Relaxed structures: amorphous Ge27In20Se53

A learned potential made each cell by melting and quenching, and DFT then relaxed it at 0 K.

A cell of the glass, with its volume free (Ge27In20Se53), relaxed in r2SCAN+rVV10:
100
Lattice="13.9828 0 0 0 13.9828 0 0 0 13.9828" pbc="T T T"
Se 8.693 11.424 0.082
In 0.761 3.496 0.262
Se 13.125 1.329 0.351
Ge 10.581 1.421 0.361
Ge 6.916 5.586 0.65
Se 4.564 5.393 0.925
Ge 2.667 7.947 1.1
In 5.755 11.169 1.147
Se 12.137 8.907 1.389
Ge 6.834 1.949 1.507
Se 7.727 7.699 1.589
Se 2.287 10.387 1.616
In 13.739 10.984 1.744
Se 7.964 3.964 2.058
Ge 5.317 8.601 2.058
Se 8.326 0.263 2.172
Se 11.787 12.655 2.347
Ge 13.125 0.637 2.651
Se 0.851 4.462 2.701
Ge 1.022 6.895 2.709
Se 4.948 1.27 2.796
Ge 6.237 13.188 2.881
Se 1.352 0.018 3.089
Ge 12.945 8.063 3.527
Se 9.145 10.298 3.706
Se 10.839 5.073 3.792
In 4.117 4.54 3.863
Se 11.921 1.798 4.258
Se 6.806 6.12 4.363
Se 2.658 7.183 4.426
Se 5.505 9.692 4.357
Se 13.716 10.119 4.541
Ge 12.918 4.045 4.727
Ge 11.087 7.148 4.879
In 11.326 11.554 4.968
In 7.372 12.049 4.975
Se 9.597 13.605 5.413
Ge 1.271 0.131 5.504
Ge 9.135 8.684 5.501
Se 3.254 12.733 5.575
Ge 6.598 8.057 5.738
Se 1.806 2.449 5.816
In 2.798 9.7 6.156
Se 6.378 1.495 6.366
Se 9.225 3.403 6.406
In 1.264 5.604 6.443
In 6.871 4.533 6.477
Ge 13.201 13.027 6.634
Se 12.257 6.788 6.937
Se 10.461 9.996 7.105
Se 4.338 5.222 7.157
In 11.769 4.042 7.352
Se 6.483 11.392 7.388
In 4.921 13.555 7.419
Ge 8.272 1.732 7.845
In 13.297 9.366 7.773
Ge 9.642 13.629 7.8
Ge 5.381 7.361 7.904
Se 11.908 0.549 8.206
Ge 1.951 2.521 8.218
Se 0.596 12.07 8.465
Se 7.389 6.245 8.711
Se 1.779 7.511 8.765
Ge 8.771 11.39 8.798
Ge 4.365 3.23 8.899
Se 0.04 3.741 9.042
Ge 1.687 0.257 9.241
Ge 8.487 8.472 9.295
Se 4.03 0.07 9.809
Se 7.191 2.514 9.806
Se 3.419 10.422 9.94
Se 10.525 4.761 9.994
Ge 3.905 7.965 9.976
Se 12.704 7.825 10.196
In 1.289 5.56 10.493
Ge 10.412 7.175 10.502
In 12.665 13.055 10.508
Se 7.475 13.049 10.631
Se 10.846 11.068 10.671
Se 3.831 4.751 10.827
In 5.62 11.274 11.044
Se 0.643 0.557 11.335
Se 6.859 8.898 11.282
Ge 12.125 3.4 11.514
In 8.529 3.467 11.821
Se 10.519 0.485 11.955
Ge 9.328 12.401 11.981
Se 7.174 5.649 12.305
Se 13.608 5.196 12.571
Se 1.749 7.97 12.684
In 13.088 8.673 12.72
In 2.351 10.613 12.693
Se 13.763 11.283 12.812
Se 10.54 7.39 12.898
Se 6.535 1.806 13.115
In 4.459 3.476 13.07
Se 4.369 12.28 13.122
In 8.483 8.916 13.33
Se 10.525 3.77 13.505
Se 2.65 1.862 13.814

A cell of the glass, with its volume free (Ge27In20Se53), relaxed in r2SCAN+rVV10:
100
Lattice="13.9505 0 0 0 13.9505 0 0 0 13.9505" pbc="T T T"
Se 13.497 6.115 0.101
Se 4.589 0.687 0.276
Se 8.521 9.343 0.31
In 12.385 0.212 0.547
Ge 0.418 8.344 0.542
Ge 7.481 11.5 0.666
Ge 5.001 11.062 0.75
Se 1.057 2.753 0.864
Se 4.49 8.731 0.923
Se 7.885 1.003 1.022
Se 12.444 9.714 1.091
Se 3.978 5.411 1.391
In 9.813 2.74 1.877
Ge 9.616 5.488 1.913
Se 10.783 12.545 2.019
Ge 5.722 2.079 2.08
Ge 3.84 12.7 2.317
Ge 11.032 8.187 2.591
Ge 8.379 12.963 2.566
Se 12.268 1.792 2.762
Se 1.164 8.465 2.867
Se 7.317 5.561 3.027
In 5.853 7.902 3.008
Se 13.919 12.282 3.269
In 2.646 6.271 3.413
Se 0.272 5.008 3.522
Se 7.552 9.781 3.621
Se 5.61 13.826 3.657
Ge 13.123 7.179 3.787
Se 3.511 10.771 4.042
Ge 11.75 13.679 4.081
Ge 2.148 12.958 4.205
Se 10.806 5.35 4.273
Se 8.73 1.687 4.402
Se 10.973 9.754 4.609
Se 1.313 1.695 4.705
Se 4.479 3.593 4.988
Ge 8.601 6.441 5.074
Se 4.35 7.273 5.087
In 13.308 10.745 5.251
In 6.788 2.784 5.818
In 10.166 3.295 5.794
Ge 6.773 10.48 5.766
In 0.092 3.685 5.886
Ge 3.259 1.797 6.014
Ge 4.646 13.648 5.959
Se 1.292 9.208 6.174
Ge 13.558 7.468 6.313
Se 8.757 11.864 6.269
Ge 4.316 11.093 6.378
Se 8.175 4.696 6.961
Se 12.134 2.402 7.134
Se 7.332 8.408 7.107
In 9.925 9.507 7.209
Se 6.324 0.722 7.39
Se 0.786 5.687 7.434
In 3.98 5.489 7.573
Se 12.839 11.798 7.577
Ge 0.227 0.056 7.816
Se 12.089 8.172 8.079
Se 2.602 2.618 8.151
In 11.305 5.139 8.541
In 1.085 10.3 8.696
In 8.094 12.413 8.743
Se 2.309 12.693 8.763
Se 3.076 8.487 9.021
Se 5.65 11.628 9.268
Se 9.521 0.457 9.54
Ge 4.284 1.249 9.575
In 6.79 9.248 9.581
Se 5.964 3.276 9.805
Se 9.294 10.176 9.804
Ge 11.364 12.626 9.993
Se 13.046 0.522 10.135
Se 9.082 4.523 10.779
Se 12.884 4.534 10.904
In 1.073 13.073 11.163
Se 2.618 5.519 11.32
Ge 3.167 8.028 11.309
Se 0.209 10.455 11.256
Se 2.317 1.655 11.356
Ge 5.492 13.179 11.382
In 5.204 5.132 11.501
Ge 13.398 6.89 11.529
Se 5.737 7.782 11.579
Ge 7.556 2.818 11.661
Se 10.969 7.554 11.713
In 8.98 0.539 12.218
Se 7.609 12.23 12.267
Ge 10.981 4.647 12.471
Se 3.993 11.563 12.5
Se 11.17 12.449 12.525
Ge 1.985 9.735 12.913
In 10.756 9.86 12.959
Se 10.966 2.048 13.146
In 8.476 6.5 13.149
Se 6.429 3.985 13.485
Ge 2.341 1.215 13.675
In 1.943 4.977 13.85
Se 0.906 13.207 13.925

A cell of the glass, with its volume free (Ge27In20Se53), relaxed in r2SCAN+rVV10:
100
Lattice="13.8922 0 0 0 13.8922 0 0 0 13.8922" pbc="T T T"
Se 3.25 8.305 0.004
Se 0.835 5.423 0.077
In 4.084 10.979 0.249
Ge 8.885 8.556 0.412
In 9.11 12.214 0.873
Ge 8.277 1.805 1.425
Se 11.83 3.35 1.414
Se 0.407 9.19 1.542
Ge 1.726 13.604 1.512
Se 10.507 9.924 1.569
Ge 6.768 8.049 1.716
Ge 2.682 2.605 1.834
In 7.745 5.568 1.838
Se 5.857 1.614 1.929
Ge 0.298 3.879 1.948
Se 6.798 11.676 2.14
In 2.151 7.022 2.151
In 11.719 0.882 2.3
Se 3.807 4.862 2.586
Se 3.252 11.948 2.613
In 12.335 8.019 2.832
Se 13.583 12.996 2.949
Se 9.378 0.049 3.018
Se 10.154 6.685 3.012
Ge 5.469 13.599 3.356
Se 0.046 5.759 3.538
Se 8.24 3.653 3.767
In 10.911 4.37 3.945
In 1.315 10.268 3.885
Se 2.819 1.621 4.179
Se 3.088 8.323 4.315
Se 6.093 6.649 4.604
In 7.821 11.664 4.569
Se 12.31 2.271 4.869
In 3.456 4.08 5.036
In 0.616 0.351 5.157
Se 13.114 8.944 5.189
Se 9.709 10.106 5.218
Se 5.489 10.518 5.304
Ge 7.289 4.908 5.64
Se 1.843 11.923 5.931
In 1.276 7.398 5.968
Se 7.115 13.753 6.034
Se 12.077 12.699 6.398
Se 11.092 5.302 6.531
In 6.434 8.394 6.455
Se 5.487 3.563 6.649
Se 1.862 5.01 6.901
Ge 5.295 12.232 7.119
Ge 10.164 11.355 7.217
Ge 11.863 2.962 7.291
Se 9.551 1.998 7.476
In 13.721 10.855 7.467
Se 0.801 1.418 7.557
Ge 8.867 5.249 7.567
Se 8.611 7.725 7.749
Ge 3.422 9.96 7.92
Ge 3.175 0.741 7.986
Se 1.281 8.744 8.273
Se 11.456 9.572 8.338
Se 4.772 7.926 8.42
In 8.56 13.324 8.372
In 4.111 5.222 8.52
Ge 12.538 0.257 8.642
Se 6.904 11.099 8.759
Se 7.013 1.526 9.562
Ge 8.892 3.255 9.574
Se 3.298 2.71 9.708
Se 13.831 12.263 9.802
Ge 2.226 13.012 9.755
Ge 7.486 7.766 10.022
Se 6.516 5.325 10.071
Se 13.515 4.455 10.415
Se 3.295 10.89 10.384
Se 10.287 12.826 10.374
Ge 13.099 2.04 10.708
Se 9.856 6.968 10.667
Ge 5.585 12.013 10.677
Se 2.924 6.345 10.771
Ge 11.117 9.263 10.843
Se 13.359 8.207 11.247
In 5.263 2.007 11.392
Se 10.926 2.617 11.703
In 1.98 4.061 11.826
Ge 5.045 5.982 11.87
Ge 2.182 13.835 12.078
Ge 10.117 0.451 12.153
Ge 5.994 10.155 12.344
In 12.552 6.018 12.429
Se 8.408 10.344 12.672
Se 0.761 1.782 12.812
Se 4.304 0.228 13.07
Se 4.615 3.95 13.103
Ge 9.986 6.544 13.092
Se 7.955 0.339 13.158
In 12.641 10.496 13.173
Se 8.517 4.699 13.331
Ge 5.572 7.891 13.401
Se 1.442 11.991 13.46
Se 11.537 13.349 13.779

A cell of the glass, with its volume free (Ge27In20Se53), relaxed in r2SCAN+rVV10:
100
Lattice="13.8602 0 0 0 13.8602 0 0 0 13.8602" pbc="T T T"
Ge 2.641 3.083 0.053
Se 2.187 8.929 0.289
Ge 13.562 0.393 0.359
Se 9.493 11.325 0.444
Se 5.459 11.907 0.388
Se 0.771 4.748 0.54
Se 13.279 11.836 0.53
Se 8.82 7.297 0.738
Ge 3.755 13.808 0.812
Se 7.583 3 1.748
Se 4.154 4.251 1.705
In 11.16 6.206 1.736
Se 11.624 3.606 1.933
In 8.034 13.72 1.862
Se 2.49 11.881 2.102
Se 5.068 8.284 2.337
Se 0.737 1.208 2.416
Ge 13.734 9.266 2.735
In 4.967 10.931 2.822
In 1.968 5.418 2.883
In 7.689 8.258 3.073
Se 7.77 10.961 3.092
Se 10.899 0.362 3.392
Se 13.386 6.773 3.355
In 5.519 2.889 3.589
In 9.663 3.413 3.644
Se 9.188 6.038 3.769
Se 11.294 9.36 3.861
Ge 1.539 13.129 4.017
Ge 3.783 7.149 4.067
Se 4.46 0.483 4.151
In 12.985 2.507 4.237
Ge 12.671 12.849 4.527
Se 5.648 5.643 4.572
Se 1.566 3.599 4.763
Se 0.975 10.049 4.946
Ge 9.095 0.231 5.146
Se 7.794 2.362 5.131
Se 4.656 10.983 5.414
Ge 10.957 11.194 5.395
Ge 8.474 11.618 5.351
In 12.066 7.429 5.611
Ge 3.116 9.188 5.642
Se 11.291 3.722 5.837
Se 7.853 8.458 5.816
Ge 9.522 6.756 6.08
Se 13.236 0.571 6.361
Ge 4.544 0.654 6.572
Se 4.576 2.946 6.887
In 10.71 1.273 7.02
In 1.515 4.837 7.055
In 6.118 6.45 7.079
Se 0.211 7.181 7.23
Se 6.747 13.801 7.205
Se 8.419 5.127 7.435
Ge 6.805 11.239 7.432
Se 11.304 10.153 7.547
In 0.291 11.554 7.842
Se 2.852 13.425 7.845
Se 2.637 9.568 8.018
Se 3.685 5.918 8.13
Ge 4.237 11.453 8.615
Ge 10.638 12.331 8.59
Se 5.96 8.614 8.694
Se 1.277 3.006 8.935
Se 12.037 4.818 9.2
Se 9.72 1.989 9.412
In 3.96 3.456 9.428
Ge 12.712 7.272 9.421
Se 8.448 11.693 9.576
In 7.622 0.416 9.759
In 9.451 4.833 10.135
Ge 3.793 8.277 10.115
Se 6.584 4.878 10.262
Se 13.379 0.234 10.411
Se 5.197 1.219 10.46
Se 1.041 6.681 10.521
Se 9.684 7.508 10.488
In 7.15 7.498 10.673
Ge 12.039 12.116 10.725
Ge 0.079 4.204 10.835
Se 13.527 10.246 10.765
Se 3.897 10.672 10.969
In 11.702 2.421 11.589
Se 3.449 4.486 11.956
Ge 0.997 1.287 12.248
Se 2.649 13.35 12.403
Se 7.942 0.212 12.533
In 1.512 10.895 12.54
Ge 5.707 5.263 12.56
Se 9.543 4.048 12.681
Se 5.591 7.686 12.715
Ge 7.45 11.578 12.67
Ge 10.002 8.709 12.842
Ge 5.782 1.42 12.851
In 0.812 7.076 13.074
Ge 11.261 12.359 13.098
Ge 7.275 3.453 13.277
Se 12.173 7.765 13.725
Se 11.172 0.81 13.839

A cell of the glass, with its volume free (Ge27In20Se53), relaxed in r2SCAN+rVV10:
100
Lattice="13.8921 0 0 0 13.8921 0 0 0 13.8921" pbc="T T T"
Se 13.089 0.246 0.118
Ge 7.346 5.917 0.058
Ge 5.202 10.486 0.106
Se 13.118 6.845 0.345
Ge 13.481 4.504 0.643
Se 3.188 8.922 0.708
Se 5.642 2.891 0.769
Se 8.543 13.749 0.817
Ge 1.609 13.193 1.157
Se 4.51 12.571 1.345
Ge 1.132 10.17 1.503
Se 2.535 1.755 1.867
Se 9.393 3.489 1.915
Se 11.129 10.671 1.858
Se 5.883 6.439 2.195
Se 9.971 7.007 2.333
Ge 13.829 7.995 2.37
In 8.828 11.679 2.425
Se 6.666 10.212 2.642
Ge 9.062 1.234 2.758
Se 12.896 3.881 2.903
In 6.948 3.992 2.899
Ge 3.831 8.066 2.99
Se 1.756 6.453 3.068
Se 0.256 13.113 3.394
In 0.561 1.863 3.52
In 7.742 7.928 3.491
Se 6.866 1.47 3.869
Ge 11.708 8.199 3.885
Ge 10.926 0.248 4.221
Se 2.956 10.454 4.155
In 10.432 4.344 4.262
Se 3.858 13.879 4.737
In 5.414 11.543 4.842
Se 9.042 12.545 4.939
Se 7.984 5.283 5.056
Ge 1.901 12.497 5.113
In 0.546 5.428 5.248
Se 11.919 6.249 5.518
Ge 10.524 10.357 5.512
Se 10.555 2.2 5.766
Se 8.591 8.732 5.846
Se 1.064 2.888 5.872
Se 4.723 3.957 5.892
Se 13.835 9.774 6.002
Se 5.075 7.78 6.071
Ge 7.951 1.187 6.273
In 2.522 8.908 6.397
Ge 7.066 3.564 6.537
In 3.677 1.675 6.848
Se 12.401 13.177 6.829
In 6.381 9.987 6.976
Se 1.669 6.583 7.373
Ge 0.778 11.989 7.377
In 4.251 5.932 7.836
Se 5.864 0.574 7.9
In 13.247 1.52 7.934
Ge 12.706 8.672 8.002
Se 10.485 10.023 8.052
Se 3.421 10.71 8.123
Se 1.831 0.601 8.404
Se 12.171 3.862 8.431
Se 7.265 4.505 8.706
Se 9.449 0.844 9.007
Se 7.189 10.737 9.33
In 11.667 12.039 9.299
In 9.68 3.571 9.546
Se 3.189 4.027 9.483
Ge 6.946 1.765 9.847
Se 13.678 10.296 9.769
Ge 5.295 12.235 9.896
Se 4.674 7.521 10.095
In 7.751 7.768 10.078
Ge 2.787 9.449 10.201
Se 12.318 0.517 10.375
Se 10.497 6.154 10.51
Se 0.332 6.875 10.672
Ge 2.642 13.334 10.77
Ge 4.89 2.9 10.876
In 12.836 4.645 10.872
In 2.758 6.082 11.135
Se 0.874 2.757 11.327
Ge 9.542 0.246 11.521
Se 6.967 13.452 11.521
Ge 12.694 8.753 11.625
Se 10.175 11.583 11.597
Ge 0.343 0.383 11.82
Se 3.811 11.125 11.838
Se 8.527 3.366 11.971
Se 3.661 1.262 12.302
Ge 5.527 4.484 12.799
Ge 9.876 5.328 12.761
Se 0.215 10.328 13.033
Se 11.689 3.657 13.117
Se 7.708 8.159 13.101
In 11.919 11.781 13.545
Se 3.312 5.436 13.584
In 1.846 3.248 13.733
Ge 10.192 7.775 13.736
In 5.888 0.36 13.813

A cell of the glass, with its volume free (Ge27In20Se53), relaxed in r2SCAN+rVV10:
100
Lattice="13.9252 0 0 0 13.9252 0 0 0 13.9252" pbc="T T T"
Se 5.406 12.271 0.169
Se 8.445 9.765 0.346
Ge 5.85 0.66 0.566
Ge 7.426 6.813 0.585
Ge 10.519 11.232 0.575
Se 9.78 5.931 0.69
Ge 8.259 0.496 0.971
Se 12.978 4.251 1.113
Se 1.275 0.3 1.162
Se 9.591 2.37 1.36
In 13.535 6.776 1.492
Se 4.975 8.669 1.724
Se 6.21 4.952 1.866
Se 1.12 10.74 1.975
Se 11.695 8.578 2.129
In 6.674 10.732 2.086
In 0.817 2.634 2.197
Se 3.409 3.159 2.513
Se 12.018 13.167 2.516
Ge 4.752 1.173 2.726
Ge 1.652 12.803 2.995
Se 7.995 13.145 2.994
In 2.901 9.243 3.126
In 8.147 3.611 3.237
Se 1.545 6.888 3.283
Ge 8.962 8.041 3.439
Se 4.011 12.955 3.614
Ge 11.734 4.22 3.84
In 10.219 0.441 3.951
Ge 12.369 9.38 4.234
Se 6.255 1.962 4.449
Ge 12.53 11.888 4.446
Se 13.491 2.513 4.495
Se 7.056 9.728 4.541
Se 8.431 5.886 4.608
In 5.617 6.844 4.554
Ge 4.516 3.787 4.937
Se 9.931 2.691 5.138
Ge 0.132 7.755 5.091
Se 0.682 12.841 5.202
Se 10.423 8.715 5.476
Se 3.362 9.746 5.652
Se 12.858 5.875 5.843
In 8.814 10.935 6.132
Se 10.893 12.667 6.052
Se 3.054 2.269 6.215
In 1.002 4.087 6.183
Se 2.921 6.037 6.535
In 3.867 13.242 6.614
Se 7.011 12.928 6.719
Ge 1.881 8.225 6.756
Ge 5.02 4.531 7.63
Se 10.118 5.584 7.717
Se 7.374 3.006 7.755
Se 6.441 6.572 8.12
In 5.584 9.443 8.128
Se 0.151 2.924 8.346
Se 12.376 10.077 8.275
Se 10.603 1.284 8.549
Se 8.61 9.691 8.5
Se 2.853 11.087 8.706
Ge 8.074 5.031 8.838
In 10.888 7.938 8.979
Ge 7.409 13.142 9.031
Se 0.071 13.578 9.048
In 11.862 4.035 9.051
Ge 1.759 8.925 9.195
In 2.735 1.537 9.274
Ge 8.39 1.48 9.339
Ge 2.07 5.356 9.488
In 11.352 12.71 9.511
Se 13.073 6.459 9.711
Se 4.175 3.955 9.845
Ge 8.945 11.504 10.094
Se 3.307 7.488 10.218
Se 5.355 13.596 10.238
Ge 13.578 9.69 10.347
Ge 4.066 11.613 10.674
Ge 0.478 11.988 10.833
In 13.368 1.324 11.111
Ge 8.389 4.679 11.278
Se 5.487 9.818 11.262
Se 9.761 8.04 11.386
Se 8.063 2.344 11.544
Se 11.605 3.161 11.515
Ge 1.395 4.631 11.877
Ge 12.925 5.544 12.02
Se 6.528 5.919 12.199
Se 2.42 12.35 12.227
Se 12.601 12.917 12.204
Se 1.513 2.282 12.342
Ge 10.375 5.882 12.347
In 7.439 11.366 12.387
In 11.758 9.591 12.582
Se 4.738 1.808 12.818
Se 13.791 7.802 13.059
In 2.965 8.712 13.141
Se 9.389 13.255 13.156
In 4.903 4.252 13.626
Se 2.66 5.599 13.712
